Relaxed structures: P-31c Ti3O(10-10) on Pmc21 AlGaN2(010) [wurtzite (10-10)]

1 cell of Ti3O(10-10) on 3 of AlGaN2(010), with [1-210] along [001]; the film is strained by −0.4% and −0.8% in the plane and +0.8% along its normal. The learned potential PET-MAD placed the film on the substrate, for up to three pairs of terminations. DFT then relaxed up to 6 Å on each side of the interface, with the rest of the substrate held and the rest of the film rigid, and the same atoms of each slab alone.

The interface (24 Al, 24 Ga, 48 N, 12 O and 36 Ti atoms), relaxed in r2SCAN+rVV10:
144
Lattice="0 5.0877 0 -9.4244 0 0 0 0 48" pbc="T T F"
N -6.283 1.965 7.351
N -3.141 1.965 7.351
N 0 1.965 7.351
Ga -6.283 0.17 7.564
Ga -3.142 0.17 7.564
Ga 0 0.17 7.564
Al -7.853 2.531 8.113
Al -4.711 2.531 8.113
Al -1.57 2.531 8.113
N -7.853 4.422 8.219
N -4.712 4.422 8.219
N -1.57 4.422 8.219
Al -7.854 0.012 10.039
Al -4.712 0.012 10.039
Al -1.571 0.012 10.039
N -7.854 1.895 9.955
N -4.713 1.895 9.955
N -1.571 1.895 9.955
Ga -6.283 2.53 10.882
Ga -3.142 2.53 10.882
Ga 0 2.53 10.882
N -6.283 4.499 10.864
N -3.142 4.499 10.864
N 0 4.499 10.864
Ga -6.283 0.002 12.722
Ga -3.141 0.002 12.722
Ga 0 0.002 12.722
N -6.283 1.963 12.751
N -3.141 1.963 12.751
N 0 1.963 12.751
Al -7.854 2.544 13.623
Al -4.712 2.544 13.623
Al -1.571 2.544 13.623
N -7.854 4.433 13.66
N -4.712 4.433 13.66
N -1.571 4.433 13.66
Al -7.854 0 15.425
Al -4.712 0 15.425
Al -1.571 0 15.425
N -7.854 1.889 15.388
N -4.712 1.889 15.388
N -1.571 1.889 15.388
Ga -6.283 2.546 16.327
Ga -3.141 2.546 16.327
Ga 0 2.546 16.327
N -6.283 4.507 16.297
N -3.141 4.507 16.297
N 0 4.507 16.297
Ga -6.283 0.002 18.157
Ga -3.141 0.002 18.157
Ga 0 0.002 18.157
N -6.283 1.963 18.186
N -3.141 1.963 18.186
N 0 1.963 18.186
Al -7.854 2.544 19.058
Al -4.712 2.544 19.058
Al -1.571 2.544 19.058
N -7.854 4.433 19.096
N -4.712 4.433 19.096
N -1.571 4.433 19.096
N -7.854 1.889 20.823
N -4.712 1.889 20.823
N -1.571 1.889 20.823
Al -7.854 0 20.861
Al -4.712 0 20.861
Al -1.571 0 20.861
N -6.283 4.507 21.733
N -3.141 4.507 21.733
N 0 4.507 21.733
Ga -6.283 2.546 21.762
Ga -3.141 2.546 21.762
Ga 0 2.546 21.762
Ga -9.421 0.021 23.573
Ga -3.149 0.016 23.574
N -6.274 1.942 23.636
N -9.416 1.978 23.621
N -3.158 1.968 23.612
Ga -6.276 5.07 23.595
Al -1.591 2.598 24.442
Al -7.831 2.527 24.512
Al -4.713 2.516 24.547
N -7.866 4.419 24.511
N -4.695 4.408 24.515
N -1.571 4.482 24.497
Al -1.577 0.138 26.228
N -1.595 2.001 26.194
N -4.694 1.827 26.329
N -7.867 1.853 26.315
Al -7.861 5.044 26.272
Al -4.699 5.013 26.279
Ga -0.024 2.716 26.985
N -6.291 4.367 27.076
N -3.065 4.594 27.203
N -0.059 4.64 27.192
Ga -3.147 2.581 27.333
Ga -6.263 2.212 27.522
Ti -3.819 0.565 28.924
O -0.328 2.474 28.91
Ti -1.664 4.191 28.892
Ti -8.579 0.769 28.968
Ti -6.354 4.384 28.983
Ti -1.679 1.612 30.196
Ti -6.313 1.743 30.344
O -0.397 4.991 30.305
O -5.081 0.011 30.42
Ti -8.548 3.29 30.388
Ti -3.856 3.356 30.415
Ti -8.57 0.772 31.811
Ti -3.834 0.85 31.845
Ti -1.63 4.221 31.82
O -5.105 2.528 31.863
Ti -6.332 4.231 31.852
Ti -6.367 1.715 33.304
Ti -1.624 1.668 33.312
Ti -3.848 3.35 33.328
O -0.394 5.074 33.308
Ti -8.558 3.409 33.354
Ti -8.572 0.866 34.768
Ti -3.858 0.865 34.831
O -5.104 2.535 34.797
O -0.392 2.533 34.804
Ti -6.351 4.204 34.836
Ti -1.637 4.202 34.766
Ti -6.364 1.667 36.252
Ti -1.645 1.7 36.27
Ti -8.566 3.366 36.271
Ti -3.845 3.401 36.254
O -5.104 5.077 36.281
Ti -3.886 0.838 37.749
O -0.394 2.531 37.73
Ti -6.328 4.233 37.748
Ti -8.584 0.849 37.766
Ti -1.628 4.217 37.767
Ti -1.648 1.658 39.187
Ti -8.569 3.409 39.19
Ti -6.385 1.622 39.317
Ti -3.826 3.451 39.32
O -5.106 5.081 39.278
O -0.396 5.077 39.288
Ti -8.663 0.975 40.641
Ti -3.925 0.988 40.629
Ti -6.296 4.087 40.619
Ti -1.552 4.086 40.641
O -5.107 2.535 40.655

The strained slab of P-31c Ti3O(10-10) alone (12 O and 36 Ti atoms), relaxed in r2SCAN+rVV10:
48
Lattice="0 5.0877 0 -9.4244 0 0 0 0 25.6" pbc="T T F"
O -0.4 2.524 6.935
Ti -8.624 0.995 6.959
Ti -3.954 1.052 6.954
Ti -6.271 3.998 6.954
Ti -1.602 4.054 6.959
Ti -1.68 1.616 8.272
Ti -8.546 3.433 8.272
O -5.113 5.068 8.264
O -0.4 5.068 8.287
Ti -6.339 1.67 8.4
Ti -3.886 3.379 8.4
Ti -8.615 0.829 9.831
Ti -3.891 0.838 9.807
Ti -6.334 4.212 9.808
Ti -1.61 4.22 9.83
O -5.113 2.525 9.876
Ti -6.366 1.689 11.313
Ti -1.659 1.651 11.333
Ti -8.565 3.398 11.334
Ti -3.86 3.36 11.313
O -0.4 5.068 11.312
Ti -8.58 0.856 12.769
Ti -3.866 0.855 12.832
O -5.112 2.525 12.798
O -0.4 2.523 12.805
Ti -6.359 4.194 12.837
Ti -1.645 4.192 12.767
Ti -6.372 1.658 14.253
Ti -1.653 1.69 14.271
Ti -8.574 3.356 14.272
Ti -3.853 3.391 14.256
O -5.112 5.067 14.282
O -0.402 2.522 15.731
Ti -6.335 4.223 15.75
Ti -8.592 0.839 15.767
Ti -3.894 0.828 15.75
Ti -1.636 4.208 15.768
Ti -1.656 1.648 17.188
Ti -8.576 3.399 17.191
Ti -6.393 1.612 17.318
Ti -3.833 3.441 17.321
O -5.114 5.071 17.279
O -0.404 5.067 17.29
Ti -8.671 0.965 18.642
Ti -3.933 0.978 18.63
Ti -6.304 4.077 18.62
Ti -1.56 4.077 18.642
O -5.114 2.526 18.657
